Relaxed crystal structures

Gd2NH3 (I-42d), relaxed in r2SCAN:
{"group": "I-42d", "cell": {"a": 5.47, "c": 10.734}, "sites": [["Gd", "8d", 0.2187, 0.25, 0.125], ["N", "4a", 0, 0, 0], ["H", "4b", 0, 0, 0.5], ["H", "8c", 0, 0, 0.2577]]}

Li2GdSiN3 (C2/m), relaxed in r2SCAN:
{"group": "C2/m", "cell": {"a": 6.03, "b": 9.848, "c": 5.469, "beta": 97.15}, "sites": [["Gd", "4h", 0, 0.1869, 0.5], ["Li", "4g", 0, 0.2807, 0], ["Li", "4i", 0.5916, 0, 0.331], ["Si", "4i", 0.1807, 0, 0.1315], ["N", "8j", 0.3097, 0.1438, 0.2618], ["N", "4i", 0.8908, 0, 0.1929]]}

Gd4Lu2Al9SiO23N (C2), relaxed in r2SCAN:
{"group": "C2", "cell": {"a": 11.968, "b": 17.067, "c": 10.423, "beta": 125.19}, "sites": [["Gd", "2a", 0, 0, 0], ["Gd", "2b", 0, 0.7487, 0.5], ["Gd", "4c", 0.3094, 0.0589, 0.368], ["Gd", "4c", 0.6886, 0.1877, 0.1288], ["Gd", "4c", 0.5622, 0.8112, 0.872], ["Lu", "2a", 0, 0.4994, 0], ["Lu", "2b", 0, 0.2518, 0.5], ["Lu", "4c", 0.9354, 0.9347, 0.6222], ["Al", "4c", 0.749, 0.8768, 0.751], ["Al", "4c", -0.0021, 0.1248, 0.2526], ["Al", "4c", 0.2476, 0.8757, 0.7468], ["Al", "4c", 0.5026, 0.1238, 0.2538], ["Al", "4c", 0.2482, 0.2507, 0.5016], ["Al", "4c", 0.8139, 0.0605, 0.3776], ["Al", "4c", 0.4368, 0.9376, 0.6269], ["Al", "4c", 0.0627, 0.8119, 0.8735], ["Al", "4c", 0.1865, 0.187, 0.1247], ["Si", "4c", 0.2515, -0.001, 0.0042], ["N", "4c", 0.7631, 0.9748, 0.8517], ["O", "4c", 0.905, 0.0249, 0.1488], ["O", "4c", 0.939, 0.884, 0.826], ["O", "4c", 0.1033, 0.1178, 0.1694], ["O", "4c", 0.7132, 0.9317, 0.5666], ["O", "4c", 0.133, 0.0618, 0.4243], ["O", "4c", 0.728, 0.7761, 0.6512], ["O", "4c", 0.0781, 0.2236, 0.3519], ["O", "4c", 0.5549, 0.8634, 0.6623], ["O", "4c", 0.8923, 0.1346, 0.3361], ["O", "4c", 0.7898, 0.8148, 0.9312], ["O", "4c", 0.859, 0.1821, 0.0697], ["O", "4c", 0.6332, 0.1749, 0.4471], ["O", "4c", 0.1838, 0.8264, 0.5504], ["O", "4c", 0.3606, 0.1649, 0.2666], ["O", "4c", 0.0906, 0.8357, 0.7287], ["O", "4c", 0.5135, 0.0353, 0.3701], ["O", "4c", 0.1383, 0.963, 0.6274], ["O", "4c", 0.3662, 0.07, 0.0489], ["O", "4c", 0.3129, 0.9299, 0.9457], ["O", "4c", 0.6378, 0.081, 0.229], ["O", "4c", 0.4108, 0.9172, 0.7759], ["O", "4c", 0.4901, 0.2133, 0.1333], ["O", "4c", 0.3557, 0.786, 0.8669]]}

Gd8Lu4Al17Si3O45N3 (P1), relaxed in r2SCAN:
{"group": "P1", "cell": {"a": 10.406, "b": 10.423, "c": 10.403, "alpha": 109.67, "beta": 109.52, "gamma": 109.22}, "sites": [["Gd", "1a", 0, 0, 0], ["Gd", "1a", 0.5011, 0.2517, 0.7497], ["Gd", "1a", 0.3698, 0.1224, 0.9979], ["Gd", "1a", 0.6345, 0.0041, 0.8805], ["Gd", "1a", 0.8754, 0.7556, 0.372], ["Gd", "1a", 0.876, 0.1271, 0.496], ["Gd", "1a", 0.1306, 0.5031, 0.8744], ["Gd", "1a", 0.502, 0.7557, 0.2471], ["Lu", "1a", 0.132, 0.633, 0.2507], ["Lu", "1a", 0.0042, 0.5059, 0.4979], ["Lu", "1a", 0.6306, 0.6304, 0.7555], ["Lu", "1a", 0.3817, 0.2563, 0.3791], ["Al", "1a", 0.7581, 0.8824, 0.1225], ["Al", "1a", 0.2526, 0.8835, 0.1214], ["Al", "1a", 0.253, 0.3829, 0.1269], ["Al", "1a", 0.7519, 0.8771, 0.6214], ["Al", "1a", 0.7537, 0.3804, 0.6229], ["Al", "1a", 0.2572, 0.382, 0.622], ["Al", "1a", 0.2553, 0.879, 0.6233], ["Al", "1a", 0.749, 0.3754, 0.1204], ["Al", "1a", 0.5062, 0.5087, -0.0002], ["Al", "1a", 0.4994, 1.0037, 0.4947], ["Al", "1a", 0.3791, 0.6287, 0.5006], ["Al", "1a", 0.6286, 0.5029, 0.3765], ["Al", "1a", 0.6314, 0.1333, 0.2502], ["Al", "1a", 0.3746, 0.7532, 0.8706], ["Al", "1a", 0.1294, 0.0051, 0.3737], ["Al", "1a", 0.1276, 0.1311, 0.7493], ["Al", "1a", 0.8784, 0.254, 0.8738], ["Si", "1a", 0.8789, 0.6329, 0.9992], ["Si", "1a", 0.0082, 0.7579, 0.7522], ["Si", "1a", 0.9992, 0.2534, 0.2452], ["N", "1a", 0.8537, 0.0712, 0.1127], ["N", "1a", 0.1525, 0.8922, 0.9355], ["N", "1a", 0.836, 0.7741, 0.0046], ["O", "1a", 0.1518, 0.2736, 0.2162], ["O", "1a", 0.8555, 0.7872, 0.7278], ["O", "1a", 0.1815, 1.0065, 0.2294], ["O", "1a", 0.1724, 0.1897, 0.9461], ["O", "1a", 0.8347, 0.0575, 0.8163], ["O", "1a", 0.5676, 0.79, 0.9212], ["O", "1a", 0.4385, 0.0834, 0.2146], ["O", "1a", 0.4292, 0.3611, 0.2303], ["O", "1a", 0.5779, 0.7755, 0.6454], ["O", "1a", 0.6569, 0.702, 0.1471], ["O", "1a", 0.3433, 0.857, 0.3002], ["O", "1a", 0.3521, 0.4963, 0.0418], ["O", "1a", 0.6519, 0.9601, 0.5061], ["O", "1a", 0.6679, 0.9775, 0.2419], ["O", "1a", 0.3332, 0.7595, 0.0245], ["O", "1a", 0.331, 0.5816, 0.3042], ["O", "1a", 0.6693, 0.6966, 0.4239], ["O", "1a", 0.937, 0.9661, 0.3307], ["O", "1a", 0.063, 0.6755, 0.0424], ["O", "1a", 0.0723, 0.4021, 0.0293], ["O", "1a", 0.9328, 0.9773, 0.6051], ["O", "1a", 0.4477, 0.9937, 0.6367], ["O", "1a", 0.5574, 0.366, 0.0089], ["O", "1a", 0.5559, 0.2017, 0.5428], ["O", "1a", 0.455, 0.4644, 0.8036], ["O", "1a", 0.268, 0.0752, 0.7372], ["O", "1a", 0.7347, 0.2616, 0.9256], ["O", "1a", 0.7475, 0.4829, 0.8141], ["O", "1a", 0.274, 0.2018, 0.524], ["O", "1a", 0.3715, 0.8964, 0.8179], ["O", "1a", 0.6325, 0.1845, 0.1058], ["O", "1a", 0.6344, 0.4587, 0.5287], ["O", "1a", 0.3751, 0.4781, 0.5441], ["O", "1a", 0.0523, 0.7583, 0.6105], ["O", "1a", 0.9562, 0.3963, 0.2435], ["O", "1a", 0.9512, 0.5689, 0.7019], ["O", "1a", 0.058, 0.3049, 0.4348], ["O", "1a", 0.2289, 0.6765, 0.5023], ["O", "1a", 0.7756, 0.4969, 0.3236], ["O", "1a", 0.78, 0.2892, 0.4459], ["O", "1a", 0.228, 0.5575, 0.715], ["O", "1a", 0.1336, 0.8559, 0.4215], ["O", "1a", 0.8724, 0.5742, 0.1314], ["O", "1a", 0.8717, 0.3015, 0.7231], ["O", "1a", 0.1371, 0.281, 0.7004]]}
